Relaxed crystal structures

NdTaO4 (P21/c), relaxed in PBE0:
{"group": "P2_1/c", "cell": {"a": 7.626, "b": 5.478, "c": 7.708, "beta": 99.94}, "sites": [["Nd", "4e", 0.3488, 0.7778, 0.1023], ["Ta", "4e", 0.1651, 0.268, 0.3073], ["O", "4e", 0.1677, 0.15, 0.0566], ["O", "4e", 0.0583, 0.5905, 0.2019], ["O", "4e", 0.3825, 0.4847, 0.3301], ["O", "4e", 0.3295, 0.0081, 0.3703]]}

AcTaO4 (P21/c), relaxed in r2SCAN:
{"group": "P2_1/n", "cell": {"a": 7.447, "b": 7.581, "c": 7.22, "beta": 109.91}, "sites": [["Ac", "4e", 0.2784, 0.156, 0.1081], ["Ta", "4e", 0.2977, 0.1749, 0.614], ["O", "4e", 0.2482, 0.9975, 0.4255], ["O", "4e", 0.3952, 0.3503, 0.4982], ["O", "4e", 0.5014, 0.121, 0.8371], ["O", "4e", 0.1207, 0.2287, 0.7371]]}
